Relaxed crystal structures

Pt3GaB (R32), relaxed in r2SCAN:
{"group": "R32", "cell": {"a": 5.584, "c": 16.287}, "sites": [["Pt", "18f", 0.0025, 0.44, 0.0861], ["Ga", "6c", 0, 0, 0.1123], ["B", "6c", 0, 0, 0.3324]]}

Mo2Ir2PtB5 (Amm2), relaxed in r2SCAN:
{"group": "Amm2", "cell": {"a": 2.895, "b": 14.871, "c": 5.064}, "sites": [["Pt", "2a", 0, 0, 0], ["Ir", "4d", 0, 0.2007, -0.0013], ["Mo", "4d", 0, 0.3996, -0.0008], ["B", "2b", 0.5, 0, 0.3556], ["B", "4e", 0.5, 0.2006, 0.328], ["B", "4e", 0.5, 0.3993, 0.3355]]}

ScHf2B6 (P6/mmm), relaxed in r2SCAN:
{"group": "P6/mmm", "cell": {"a": 5.433, "c": 3.489}, "sites": [["Hf", "2c", "1/3", "2/3", 0], ["Sc", "1a", 0, 0, 0], ["B", "6k", 0.333, 0, 0.5]]}
